Relaxed point defects in ZnIn2SnP4 (I-42m)

Each is one defect in a periodic cell, named by the atoms that it adds and removes. Nearby atoms may have rearranged, and its site needn't be the most stable one. Unless it was free, the lattice is the bulk crystal's, which may come from another functional.

Pd in place of one In atom (In11P24PdSn6Zn6, charge -1), relaxed in r2SCAN:
48
Lattice="2.8881 -8.6642 -5.7944 2.8881 8.6642 -5.7944 8.6642 -2.8881 5.7944" pbc="T T T"
In 5.809 -2.893 -8.686
In 8.551 0.088 -8.67
P 4.262 -4.256 -7.201
P 4.511 1.514 -7.243
P 7.295 -1.513 -7.137
Zn 3.024 2.852 -5.865
Zn 8.692 -2.906 -5.768
Sn 5.771 -0.036 -5.75
Zn 8.578 2.921 -5.827
Sn 5.65 -5.785 -5.745
P 4.005 -7.219 -4.357
P 7.219 -4.278 -4.407
P 13.063 -4.302 -4.417
P 4.258 -1.525 -4.393
P 10.119 -1.5 -4.418
P 7.277 1.483 -4.382
P 4.303 4.275 -4.406
Pd 2.866 -5.762 -2.939
In 8.649 -5.76 -2.914
In 11.653 -2.842 -2.864
In 2.878 -0.008 -2.895
In 8.685 -0.032 -2.903
In 5.762 2.866 -2.865
In 5.688 -2.95 -2.831
P 10.17 -10.165 -1.417
P 7.154 -7.131 -1.362
P 4.189 -4.448 -1.429
P 10.164 -4.35 -1.411
P 1.382 -1.4 -1.376
P 7.137 -1.397 -1.38
P 10.216 1.354 -1.402
P 7.185 4.363 -1.369
P 4.328 1.395 -1.332
Sn 8.739 -8.621 0.004
Zn 11.537 -5.739 -0.041
Sn 2.916 -2.866 0.018
Sn 8.66 -2.882 -0.014
Zn 5.758 0.004 0.006
Sn 8.706 2.858 -0.015
Zn 11.527 5.751 -0.028
P 10.208 -1.387 1.33
P 10.394 -7.224 1.395
P 7.165 -4.405 1.361
P 4.346 -1.319 1.427
P 7.166 1.393 1.363
In 8.756 -5.838 2.853
In 5.76 -2.878 2.889
In 8.688 -0.003 2.856

Pd in place of one In atom (In11P24PdSn6Zn6, charge +1), relaxed in r2SCAN:
48
Lattice="2.8881 -8.6642 -5.7944 2.8881 8.6642 -5.7944 8.6642 -2.8881 5.7944" pbc="T T T"
In 5.791 -2.838 -8.672
Pd 5.751 2.879 -8.71
P 4.273 -4.257 -7.216
P 4.464 1.655 -7.165
P 7.285 -1.456 -7.147
Sn 5.752 -5.74 -5.831
Zn 8.681 -2.866 -5.781
Zn 8.652 2.838 -5.788
Zn 2.918 2.896 -5.77
Sn 5.732 5.731 -5.766
Sn 5.803 0.021 -5.724
P 4.129 -7.114 -4.394
P 7.26 -4.266 -4.42
P 13.08 -4.25 -4.418
P 4.253 -1.513 -4.412
P 10.09 -1.474 -4.407
P 4.255 4.266 -4.36
P 7.293 1.5 -4.349
In 5.707 -8.58 -2.894
In 8.703 -5.745 -2.936
In 5.676 -2.996 -2.896
In 11.654 -2.788 -2.897
In 8.642 -0.055 -2.863
In 2.876 -0.014 -2.896
In 11.603 2.797 -2.895
In 5.77 2.883 -2.85
In 8.652 5.755 -2.915
P 10.175 -10.173 -1.447
P 7.198 -7.126 -1.401
P 4.218 -4.58 -1.407
P 10.218 -4.344 -1.405
P 7.093 -1.46 -1.371
P 1.385 -1.41 -1.374
P 4.357 1.369 -1.358
P 10.164 1.351 -1.365
P 7.167 4.398 -1.363
Sn 8.698 -8.677 -0.051
Zn 11.533 -11.52 -0.022
Zn 11.569 -5.778 -0.039
Sn 8.664 -2.911 -0.02
Zn 5.753 -0.018 0.003
Sn 8.683 2.902 -0.003
P 7.169 1.387 1.343
P 10.326 -7.292 1.385
P 7.182 -4.437 1.357
P 4.338 -1.382 1.371
P 10.172 -1.416 1.351
In 8.682 0.009 2.847

Pd in place of one In atom (In11P24PdSn6Zn6, charge +3), relaxed in r2SCAN:
48
Lattice="2.8881 -8.6642 -5.7944 2.8881 8.6642 -5.7944 8.6642 -2.8881 5.7944" pbc="T T T"
In 5.776 -2.885 -8.694
In 8.648 0.003 -8.653
P 4.406 1.636 -7.302
P 4.273 -4.277 -7.184
P 7.27 -1.508 -7.172
Sn 5.759 -5.754 -5.8
Zn 2.932 -2.92 -5.789
Zn 8.653 -2.907 -5.81
Zn 14.372 -2.883 -5.794
Sn 5.801 0.008 -5.804
Sn 11.572 -0.046 -5.803
Zn 8.65 2.823 -5.797
Sn 5.716 5.761 -5.791
P 7.28 -4.287 -4.409
P 13.055 -4.291 -4.42
P 4.254 -1.485 -4.422
P 10.05 -1.515 -4.424
P 7.264 1.498 -4.411
P 4.257 4.253 -4.42
P 4.139 -7.166 -4.315
Pd 2.896 -5.784 -2.905
In 8.7 -5.774 -2.922
In 5.743 -2.921 -2.946
In 11.555 -2.895 -2.928
In 8.619 -0.053 -2.908
In 2.864 -0.002 -2.905
In 5.747 2.865 -2.875
In 11.53 2.866 -2.863
In 8.636 5.764 -2.898
P 4.249 -4.517 -1.49
P 10.186 -10.169 -1.431
P 7.209 -7.154 -1.392
P 1.363 -1.372 -1.37
P 7.104 -1.432 -1.372
P 4.345 1.368 -1.363
P 10.116 1.361 -1.404
P 7.145 4.386 -1.391
P 10.194 -4.404 -1.349
Sn 8.651 -2.903 -0.017
Zn 5.747 -0.007 -0.011
Zn 11.535 0.061 -0.02
Sn 8.638 2.89 -0.017
P 7.147 -4.419 1.339
P 4.359 -1.39 1.34
P 10.193 -1.404 1.316
P 7.161 1.369 1.343
P 10.267 -7.277 1.503
In 8.685 0.017 2.849

Pd in place of one In atom (In11P24PdSn6Zn6, charge -3), relaxed in r2SCAN:
48
Lattice="2.8881 -8.6642 -5.7944 2.8881 8.6642 -5.7944 8.6642 -2.8881 5.7944" pbc="T T T"
In 5.784 -2.886 -8.674
Pd 5.746 2.895 -8.683
P 4.375 1.632 -7.264
P 4.274 -4.273 -7.151
P 7.261 -1.463 -7.161
Zn 8.65 -2.858 -5.778
Sn 5.682 0.043 -5.828
Zn 2.943 2.842 -5.821
Zn 2.948 -8.614 -5.748
Sn 5.707 -5.848 -5.737
P 7.239 -4.27 -4.424
P 13.051 -4.248 -4.387
P 4.263 -1.537 -4.397
P 10.08 -1.486 -4.41
P 7.276 1.498 -4.436
P 4.291 4.295 -4.418
P 4.121 -7.153 -4.3
In 5.692 -8.588 -2.958
In 8.62 -5.761 -2.889
In 2.887 -0.034 -2.88
In 8.665 0.01 -2.905
In 5.783 2.883 -2.918
In 5.699 -2.962 -2.827
In 11.593 -2.819 -2.812
P 4.251 -4.523 -1.483
P 7.111 -7.146 -1.385
P 10.142 -4.384 -1.368
P 1.38 -1.403 -1.352
P 7.162 -1.39 -1.384
P 4.396 1.394 -1.387
P 10.174 1.398 -1.368
P 7.161 4.396 -1.37
P 10.149 -10.138 -1.334
Zn 5.72 -5.696 -0.056
Sn 2.972 -2.92 -0.051
Sn 8.65 -2.883 0.014
Zn 5.781 0.004 -0.001
Sn 8.684 2.907 0.014
Sn 8.691 -8.553 0.054
Zn 11.473 -5.817 0.058
P 7.135 -4.369 1.392
P 10.164 -1.386 1.397
P 4.382 -1.344 1.408
P 7.168 1.406 1.39
P 10.267 -7.255 1.504
In 8.714 -5.803 2.845
In 5.773 -2.838 2.918
In 8.661 0 2.927

Pd in place of one In atom (In11P24PdSn6Zn6, charge -2, atomic moments summing to 0.7 μB), loosely relaxed in r2SCAN:
48
Lattice="2.8881 -8.6642 -5.7944 2.8881 8.6642 -5.7944 8.6642 -2.8881 5.7944" pbc="T T T"
In 5.804 -2.895 -8.691
P 4.421 1.552 -7.257
P 4.275 -4.266 -7.185
P 7.275 -1.489 -7.153
Zn 2.91 -8.65 -5.792
Sn 5.691 -5.817 -5.756
Zn 8.671 -2.889 -5.779
Sn 5.726 0.007 -5.792
Zn 2.982 2.836 -5.845
P 7.233 -4.279 -4.421
P 13.064 -4.278 -4.41
P 4.263 -1.537 -4.404
P 10.098 -1.504 -4.419
P 7.286 1.492 -4.418
P 4.304 4.277 -4.423
P 4.076 -7.173 -4.344
In 5.673 -8.584 -2.924
Pd 2.87 -5.765 -2.911
In 8.633 -5.77 -2.906
In 2.889 -0.025 -2.894
In 8.683 -0.013 -2.91
In 5.779 2.868 -2.899
In 5.711 -2.945 -2.837
In 11.617 -2.849 -2.841
P 4.262 -4.478 -1.46
P 10.159 -10.16 -1.385
P 7.133 -7.151 -1.379
P 10.148 -4.382 -1.393
P 1.392 -1.407 -1.365
P 7.163 -1.391 -1.384
P 4.37 1.389 -1.367
P 10.203 1.37 -1.387
P 7.174 4.373 -1.374
Sn 8.71 -8.602 0.02
Zn 11.503 -5.791 0.002
Zn 5.724 -5.717 -0.043
Sn 2.954 -2.908 -0.029
Sn 8.661 -2.889 -0.003
Zn 5.772 -0.002 0.001
Sn 8.701 2.879 -0.007
P 10.329 -7.265 1.435
P 7.171 -4.396 1.385
P 10.185 -1.392 1.365
P 4.362 -1.342 1.411
P 7.171 1.396 1.372
In 8.753 -5.835 2.851
In 5.77 -2.87 2.895
In 8.675 -0.006 2.889

Pd in place of one In atom (In11P24PdSn6Zn6, atomic moments summing to 0.6 μB), relaxed in r2SCAN:
48
Lattice="2.8881 -8.6642 -5.7944 2.8881 8.6642 -5.7944 8.6642 -2.8881 5.7944" pbc="T T T"
In 5.808 -2.874 -8.687
In 8.575 0.074 -8.684
Pd 5.718 2.893 -8.728
P 4.272 -4.26 -7.216
P 4.484 1.559 -7.202
P 7.295 -1.496 -7.143
Sn 5.708 -5.762 -5.795
Zn 8.698 -2.895 -5.777
Zn 2.972 2.86 -5.817
Zn 8.622 2.872 -5.816
Sn 5.772 5.744 -5.788
Sn 5.794 -0.016 -5.737
P 4.076 -7.155 -4.372
P 7.247 -4.277 -4.421
P 13.078 -4.281 -4.42
P 4.262 -1.526 -4.408
P 10.111 -1.491 -4.417
P 7.292 1.487 -4.372
P 4.286 4.258 -4.391
In 8.682 -5.758 -2.934
In 5.693 -2.975 -2.873
In 11.655 -2.823 -2.885
In 2.88 -0.021 -2.9
In 8.673 -0.045 -2.888
In 5.772 2.865 -2.862
In 8.654 5.761 -2.919
P 10.174 -10.177 -1.437
P 7.179 -7.135 -1.397
P 4.226 -4.52 -1.436
P 10.192 -4.352 -1.416
P 1.386 -1.407 -1.372
P 7.123 -1.432 -1.385
P 10.197 1.347 -1.384
P 4.344 1.374 -1.35
P 7.183 4.373 -1.372
Zn 11.556 -5.756 -0.052
Zn 11.54 -11.537 -0.013
Sn 8.715 -8.655 -0.036
Sn 8.665 -2.902 -0.023
Zn 5.758 -0.016 -0.003
Sn 8.701 2.875 -0.011
P 10.189 -1.411 1.341
P 7.171 1.382 1.345
P 10.356 -7.255 1.363
P 7.18 -4.43 1.353
P 4.341 -1.365 1.386
In 8.686 -0.003 2.847
In 8.738 -5.856 2.875

Pd in place of one In atom (In11P24PdSn6Zn6, charge +2, atomic moments summing to 0.6 μB), relaxed in r2SCAN:
48
Lattice="2.8881 -8.6642 -5.7944 2.8881 8.6642 -5.7944 8.6642 -2.8881 5.7944" pbc="T T T"
In 5.791 -2.858 -8.674
In 8.634 0.045 -8.665
P 4.279 -4.268 -7.197
P 7.288 -1.478 -7.156
P 4.434 1.646 -7.23
Sn 5.765 -5.743 -5.812
Zn 2.923 -2.906 -5.807
Zn 8.674 -2.884 -5.791
Zn 14.395 -2.869 -5.798
Sn 5.811 0.018 -5.762
Zn 8.658 2.831 -5.79
Zn 2.896 2.93 -5.791
Sn 5.723 5.75 -5.776
P 4.147 -7.141 -4.352
P 7.277 -4.272 -4.41
P 13.072 -4.271 -4.411
P 4.258 -1.492 -4.419
P 10.071 -1.49 -4.41
P 7.285 1.503 -4.378
P 4.26 4.261 -4.385
Pd 2.892 -5.785 -2.904
In 8.707 -5.757 -2.927
In 5.719 -2.948 -2.924
In 11.603 -2.842 -2.911
In 2.878 -0.002 -2.897
In 8.635 -0.048 -2.88
In 11.567 2.84 -2.873
In 5.766 2.879 -2.859
In 8.652 5.765 -2.902
P 10.187 -10.165 -1.432
P 7.213 -7.136 -1.39
P 4.242 -4.537 -1.449
P 10.21 -4.376 -1.371
P 1.378 -1.384 -1.37
P 7.103 -1.441 -1.367
P 4.36 1.373 -1.356
P 10.142 1.365 -1.381
P 7.163 4.398 -1.375
Sn 8.696 -8.692 -0.02
Sn 8.664 -2.902 -0.017
Zn 5.757 -0.009 0.002
Sn 8.663 2.901 -0.005
P 7.168 -4.422 1.348
P 10.189 -1.407 1.337
P 7.17 1.383 1.349
P 4.353 -1.385 1.357
P 10.302 -7.279 1.454
In 8.691 0.015 2.848

Li in place of one Zn atom (In12LiP24Sn6Zn5, charge +1), loosely relaxed in r2SCAN:
48
Lattice="2.8881 -8.6642 -5.7944 2.8881 8.6642 -5.7944 8.6642 -2.8881 5.7944" pbc="T T T"
In 5.803 -2.815 -8.806
In 8.939 -0.314 -8.43
P 4.292 -4.103 -7.265
P 4.272 1.516 -7.197
P 7.223 -1.513 -7.144
Sn 5.606 -5.756 -5.951
Sn 5.778 0.064 -5.79
Zn 2.897 2.886 -5.787
Zn 8.68 2.862 -5.75
Zn 8.621 -2.913 -5.747
Sn 11.576 0.074 -5.639
P 3.573 -7.21 -5.151
P 7.169 -4.364 -4.458
P 4.304 -1.485 -4.467
P 12.924 -4.298 -4.373
P 10.015 -1.491 -4.384
P 7.281 1.524 -4.372
P 4.306 4.271 -4.42
In 2.824 -5.804 -3.031
In 8.632 -5.768 -2.923
In 5.77 -2.897 -2.933
In 11.502 -2.889 -2.856
In 2.96 -0.002 -2.939
In 8.656 0.018 -2.852
In 5.797 2.938 -2.861
In 11.604 2.914 -2.782
In 8.804 5.713 -2.758
P 4.466 -4.535 -1.471
P 10.085 -4.364 -1.374
P 1.643 -1.491 -1.404
P 7.126 -1.396 -1.381
P 4.372 1.426 -1.376
P 7.212 -7.177 -1.337
P 10.156 1.4 -1.326
P 7.193 4.412 -1.288
P 10.554 -9.9 -0.982
Li 11.384 5.181 -0.274
Zn 11.529 -5.707 -0.043
Sn 2.998 -3.041 -0.043
Sn 8.64 -2.854 0.024
Zn 5.744 0.004 -0.028
Sn 8.622 2.829 0.089
P 10.151 -7.029 1.418
P 7.218 -4.401 1.439
P 4.494 -1.465 1.394
P 10.173 -1.385 1.401
P 7.088 1.322 1.405
In 8.741 0.109 2.882

Li in place of one Zn atom (In12LiP24Sn6Zn5, charge +3), loosely relaxed in r2SCAN:
48
Lattice="2.8881 -8.6642 -5.7944 2.8881 8.6642 -5.7944 8.6642 -2.8881 5.7944" pbc="T T T"
In 5.78 -2.856 -8.722
In 8.955 -0.24 -8.2
In 5.599 3.174 -8.229
P 4.293 -4.215 -7.205
P 7.218 -1.555 -7.067
P 4.275 1.433 -7.121
Sn 5.605 -5.943 -5.93
Zn 2.949 -2.833 -5.847
Zn 2.937 2.963 -5.811
P 3.484 -8.09 -5.731
Zn 8.615 -2.985 -5.713
Sn 5.816 0.032 -5.69
Zn 8.701 2.925 -5.679
Sn 11.68 -0.049 -5.584
P 7.141 -4.444 -4.42
P 13.053 -4.281 -4.426
P 4.29 -1.506 -4.408
P 10.041 -1.535 -4.359
P 7.322 1.547 -4.363
P 4.314 4.328 -4.403
In 3.033 0.139 -2.988
In 8.643 -5.784 -2.883
In 5.825 -2.875 -2.932
In 11.557 -2.942 -2.897
In 8.731 0.064 -2.862
In 5.868 3.004 -2.881
P 10.158 -4.402 -1.372
P 7.202 -1.362 -1.41
P 4.474 1.465 -1.422
P 1.469 -1.073 -1.294
P 10.214 1.497 -1.342
P 7.248 4.44 -1.293
P 10.469 -10.13 -1.242
P 7.319 -7.15 -1.178
P 4.469 -4.221 -1.222
Li 10.442 4.603 -1.038
Zn 5.813 0.034 -0.1
Sn 8.733 -2.811 -0.043
Sn 2.903 -2.739 0.162
Sn 8.601 2.818 0.153
P 10.226 -1.317 1.334
P 7.24 -4.287 1.392
P 7.082 1.308 1.424
P 10.331 -7.119 1.459
P 4.445 -1.219 1.457
In 8.765 0.09 2.84
In 8.71 -5.734 2.852
In 5.808 -2.846 2.897

Li in place of one Zn atom (In12LiP24Sn6Zn5, charge +2, atomic moments summing to 0.6 μB), loosely relaxed in r2SCAN:
48
Lattice="2.8881 -8.6642 -5.7944 2.8881 8.6642 -5.7944 8.6642 -2.8881 5.7944" pbc="T T T"
P 5.795 -0.018 -11.524
In 5.906 -2.826 -8.635
P 4.428 1.553 -7.166
P 4.36 -4.169 -7.114
P 7.32 -1.4 -7.104
Zn 8.74 -2.828 -5.77
Zn 2.991 2.941 -5.813
Zn 2.963 -2.829 -5.739
Sn 5.779 0.018 -5.686
Sn 5.798 5.826 -5.71
Sn 5.753 -5.709 -5.591
P 13.106 -4.246 -4.477
P 7.359 -4.169 -4.351
P 10.104 -1.461 -4.358
P 7.304 1.541 -4.354
P 4.318 4.31 -4.372
P 4.284 -1.467 -4.278
In 3.348 -6.004 -2.86
In 8.686 0.04 -2.853
In 5.555 -8.281 -2.797
In 8.711 -5.656 -2.806
In 5.872 -2.808 -2.809
In 11.626 -2.78 -2.83
In 2.962 0.146 -2.813
In 5.806 2.918 -2.836
Li 10.134 4.337 -1.558
P 10.22 1.439 -1.36
P 10.255 -10.255 -1.343
P 7.28 -7.1 -1.281
P 4.481 -4.297 -1.286
P 10.261 -4.319 -1.308
P 1.312 -1.321 -1.341
P 7.22 -1.31 -1.271
P 7.239 4.411 -1.331
P 4.405 1.496 -1.243
Sn 8.75 -8.659 0.092
Zn 5.846 -5.726 0.102
Sn 8.747 -2.814 0.057
Zn 5.784 0.059 0.051
Sn 8.599 2.774 0.081
P 10.459 -7.322 1.43
P 10.27 -1.312 1.398
P 4.22 -1.133 1.446
P 7.249 -4.327 1.472
P 7.157 1.362 1.544
In 8.843 -5.943 2.783
In 5.628 -2.74 2.789
In 8.837 0.049 2.974

Li in place of one Zn atom (In24LiP48Sn12Zn11, charge -1), relaxed in r2SCAN:
96
Lattice="-8.6642 -8.6642 -5.7944 8.6642 -8.6642 -5.7944 5.7762 -5.7762 11.5889" pbc="T T T"
P 1.415 -15.911 -10.205
In 0.021 -14.445 -8.706
P 1.492 -13.045 -7.166
Zn 2.87 -14.453 -5.801
Sn 5.766 -11.56 -5.763
Sn -0.002 -11.547 -5.789
Zn -2.898 -8.665 -5.79
Zn 2.893 -8.663 -5.793
P 4.278 -18.817 -4.426
P 1.487 -15.838 -4.421
P -1.502 -13.053 -4.413
P 4.247 -13.075 -4.418
P -4.28 -10.059 -4.417
P 7.249 -10.081 -4.412
P 1.498 -10.046 -4.411
P -1.505 -7.276 -4.414
P 4.277 -7.273 -4.419
In 2.881 -17.332 -2.901
In -0.002 -14.444 -2.897
In 5.771 -14.439 -2.904
In 2.887 -11.555 -2.895
In -2.895 -11.549 -2.896
In 8.637 -11.549 -2.908
In -0.002 -8.66 -2.892
In 5.778 -8.691 -2.913
In -5.782 -8.641 -2.91
In -2.888 -5.763 -2.892
In 2.895 -5.778 -2.902
P 4.39 -15.945 -1.384
P 7.158 -12.95 -1.374
P 1.384 -12.941 -1.375
P -1.387 -10.164 -1.373
P 4.376 -10.161 -1.369
P 10.165 -10.167 -1.394
P -4.382 -7.163 -1.377
P 1.384 -7.157 -1.375
P 7.169 -7.175 -1.396
P -1.392 -4.382 -1.373
P 4.411 -4.414 -1.377
Zn 5.771 -17.339 0
Sn -2.891 -14.429 0.019
Sn 2.889 -14.448 -0.003
Sn 8.654 -14.445 0.003
Zn -0.007 -11.557 0.012
Zn 5.769 -11.556 0
Zn 11.544 -11.544 -0.002
Sn -2.885 -8.652 0.004
Sn 2.88 -8.662 0.006
Sn 8.661 -8.675 -0.015
Zn 0 -5.762 0.005
Zn 5.794 -5.797 -0.005
Sn 2.898 -2.897 -0.028
P 4.381 -18.722 1.373
P 7.161 -15.953 1.38
P 1.392 -15.939 1.373
P -1.387 -12.936 1.397
P 4.385 -12.944 1.379
P 10.154 -12.943 1.368
P 1.382 -10.162 1.385
P 7.158 -10.165 1.375
P -1.378 -7.16 1.382
P 4.389 -7.164 1.381
P 1.394 -4.38 1.378
In 2.887 -17.34 2.892
In 8.672 -17.328 2.908
In -0.004 -14.464 2.913
In 5.774 -14.45 2.895
In 11.554 -14.414 2.912
In -2.916 -11.553 2.911
In 2.88 -11.559 2.903
In 8.663 -11.552 2.892
In -0.005 -8.667 2.911
In 5.775 -8.666 2.899
In 2.884 -5.767 2.896
P 4.268 -15.829 4.418
P 10.055 -15.83 4.422
P 7.274 -13.059 4.41
P 1.495 -13.048 4.423
P 13.023 -13.022 4.412
P -1.498 -10.057 4.422
P 4.273 -10.052 4.417
P 10.023 -10.031 4.412
P 1.503 -7.273 4.418
P 7.264 -7.266 4.42
P 4.273 -4.273 4.422
Li -2.887 -14.436 5.793
Sn 5.776 -11.558 5.793
Sn 0.009 -11.541 5.828
Sn 11.539 -11.543 5.767
Zn 8.648 -8.654 5.798
Zn 2.904 -8.643 5.803
P 7.27 -10.061 7.167
P 1.522 -10.025 7.174
P 4.281 -7.266 7.19
In 5.798 -8.659 8.705
P 7.19 -7.192 10.207

Li in place of one Zn atom (In24LiP48Sn12Zn11, atomic moments summing to 0.6 μB), relaxed in r2SCAN:
96
Lattice="-8.6642 -8.6642 -5.7944 8.6642 -8.6642 -5.7944 5.7762 -5.7762 11.5889" pbc="T T T"
P 1.425 -15.893 -10.199
In 0.012 -14.441 -8.702
P 1.497 -13.043 -7.161
Zn 2.868 -14.456 -5.799
Sn 5.763 -11.567 -5.764
Sn -0.004 -11.546 -5.783
Zn -2.894 -8.665 -5.787
Zn 2.89 -8.661 -5.787
Li 8.662 -8.67 -5.787
P 4.274 -18.812 -4.424
P 1.488 -15.834 -4.415
P -1.499 -13.056 -4.409
P 4.245 -13.076 -4.414
P -4.275 -10.06 -4.417
P 7.244 -10.08 -4.407
P 1.502 -10.048 -4.407
P -1.502 -7.276 -4.412
P 4.278 -7.272 -4.417
In 2.881 -17.326 -2.895
In -0.002 -14.44 -2.887
In 5.77 -14.442 -2.9
In -2.889 -11.551 -2.894
In 2.884 -11.555 -2.888
In 8.642 -11.555 -2.909
In -5.778 -8.656 -2.913
In 0.002 -8.658 -2.89
In 5.775 -8.688 -2.907
In -2.884 -5.764 -2.897
In 2.895 -5.776 -2.896
P 4.353 -21.669 -1.383
P -1.396 -15.93 -1.366
P 4.393 -15.941 -1.377
P -4.387 -12.934 -1.37
P 1.384 -12.94 -1.366
P 7.159 -12.945 -1.371
P -1.385 -10.162 -1.372
P 4.379 -10.161 -1.365
P 10.167 -10.166 -1.387
P -4.385 -7.156 -1.38
P 1.389 -7.157 -1.373
P 7.169 -7.171 -1.39
P -1.388 -4.382 -1.369
P 4.417 -4.416 -1.376
Zn 5.772 -17.335 0.004
Sn -2.888 -14.428 0.02
Sn 2.89 -14.444 0.005
Sn 8.656 -14.446 0.005
Zn -0.004 -11.552 0.016
Zn 5.771 -11.554 0.004
Zn 11.549 -11.55 0.001
Sn -2.883 -8.653 0.002
Sn 2.883 -8.658 0.011
Sn 8.661 -8.673 -0.009
Zn 0.005 -5.765 0.006
Zn 5.794 -5.794 0.001
Sn 2.905 -2.903 -0.028
P 4.384 -18.716 1.377
P 1.396 -15.94 1.378
P 7.162 -15.948 1.383
P -1.384 -12.935 1.4
P 4.389 -12.941 1.383
P 10.156 -12.937 1.377
P 1.386 -10.16 1.388
P 7.157 -10.162 1.379
P -1.378 -7.154 1.383
P 4.395 -7.164 1.384
P 1.398 -4.38 1.38
In 2.888 -17.336 2.899
In 8.668 -17.328 2.905
In 0.004 -14.463 2.914
In 5.772 -14.448 2.9
In 11.554 -14.426 2.914
In 2.886 -11.553 2.905
In 8.659 -11.55 2.9
In -2.905 -11.548 2.908
In 0 -8.662 2.907
In 5.776 -8.662 2.907
In 2.891 -5.768 2.897
P -1.464 -15.854 4.418
P 4.271 -15.829 4.422
P 10.051 -15.828 4.427
P 7.274 -13.058 4.416
P 1.503 -13.047 4.423
P 4.277 -10.051 4.423
P -1.496 -10.045 4.42
P 10.022 -10.024 4.414
P 1.507 -7.267 4.42
Sn 5.779 -11.554 5.8
Sn 0.017 -11.535 5.815
Sn 11.533 -11.533 5.776
Zn 8.65 -8.651 5.806
Zn 2.905 -8.643 5.8
P 7.275 -10.058 7.174
P 1.525 -10.02 7.177
P 4.283 -7.265 7.193
In 5.8 -8.661 8.708

Fe in place of one Sn atom (FeIn12P24Sn5Zn6, charge -2, atomic moments summing to 3.5 μB), relaxed in r2SCAN:
48
Lattice="2.8881 -8.6642 -5.7944 2.8881 8.6642 -5.7944 8.6642 -2.8881 5.7944" pbc="T T T"
Zn 5.774 -0.003 -11.564
In 5.844 -2.846 -8.64
In 8.624 -0.068 -8.648
In 5.723 2.838 -8.622
P 4.288 -4.274 -7.172
P 7.197 -1.411 -7.082
P 4.354 1.406 -7.069
Zn 8.618 -2.854 -5.852
Sn 5.775 -5.79 -5.791
Fe 5.779 -0.005 -5.8
Sn 11.534 0.001 -5.774
Zn 2.927 2.851 -5.842
Sn 5.777 5.756 -5.793
Zn 2.931 -2.85 -5.748
Zn 8.627 2.837 -5.743
P 4.355 -1.408 -4.512
P 7.193 1.404 -4.51
P 4.275 -7.277 -4.388
P 7.265 -4.269 -4.416
P 13.049 -4.277 -4.379
P 10.039 -1.519 -4.418
P 4.27 4.268 -4.409
In 5.703 -2.849 -2.953
In 8.629 0.054 -2.961
In 5.825 2.836 -2.963
In 8.656 -5.765 -2.892
In 2.928 -0.068 -2.946
In 11.56 2.87 -2.893
In 8.653 5.766 -2.899
In 11.589 -2.815 -2.849
P 10.155 -10.161 -1.37
P 7.159 -7.175 -1.386
P 4.395 -4.398 -1.375
P 10.171 -4.379 -1.378
P 1.387 -1.389 -1.369
P 7.171 -1.398 -1.419
P 4.381 1.387 -1.402
P 10.158 1.376 -1.374
P 7.153 4.369 -1.379
Sn 8.661 -2.88 -0.009
Zn 5.785 -0.005 -0.038
Sn 8.681 2.897 0.005
P 10.184 -7.176 1.38
P 7.168 -4.397 1.38
P 4.391 -1.382 1.368
P 10.175 -1.394 1.383
P 7.161 1.39 1.376
In 8.677 -0.003 2.897

Fe in place of one Sn atom (FeIn12P24Sn5Zn6, atomic moments summing to 3.6 μB), relaxed in r2SCAN:
48
Lattice="2.8881 -8.6642 -5.7944 2.8881 8.6642 -5.7944 8.6642 -2.8881 5.7944" pbc="T T T"
In 8.636 -0.016 -8.661
In 5.763 2.858 -8.655
In 5.795 -2.857 -8.647
P 4.283 -4.282 -7.177
P 7.171 -1.383 -7.079
P 4.396 1.379 -7.079
Sn 5.778 -5.783 -5.797
Zn 2.918 -2.865 -5.776
Zn 8.641 -2.862 -5.775
Fe 5.78 -0.001 -5.773
Zn 2.908 2.853 -5.784
Zn 8.641 2.856 -5.779
P 4.369 -1.402 -4.539
P 7.193 1.396 -4.532
P 4.276 -7.279 -4.406
P 7.264 -4.266 -4.415
P 13.06 -4.276 -4.408
P 10.06 -1.498 -4.408
P 4.275 4.271 -4.409
In 8.662 -5.771 -2.895
In 11.582 -2.866 -2.86
In 5.729 -2.849 -2.936
In 2.922 -0.038 -2.933
In 8.628 0.017 -2.928
In 5.796 2.835 -2.937
In 11.556 2.877 -2.903
In 8.655 5.77 -2.895
P 10.164 -10.166 -1.378
P 7.166 -7.171 -1.374
P 4.392 -4.385 -1.379
P 10.167 -4.385 -1.378
P 1.396 -1.395 -1.389
P 7.151 -1.393 -1.394
P 4.382 1.382 -1.392
P 10.159 1.37 -1.384
P 7.139 4.374 -1.391
Sn 8.674 -8.659 0.007
Sn 2.889 -2.894 -0.004
Sn 8.647 -2.896 -0.016
Zn 0.01 0 -0.005
Zn 5.768 -0.008 -0.008
Sn 8.668 2.888 0.012
P 10.189 -7.17 1.389
P 7.15 -4.4 1.381
P 4.375 -1.386 1.392
P 10.168 -1.41 1.37
P 7.157 1.384 1.374
In 8.671 -0.005 2.892
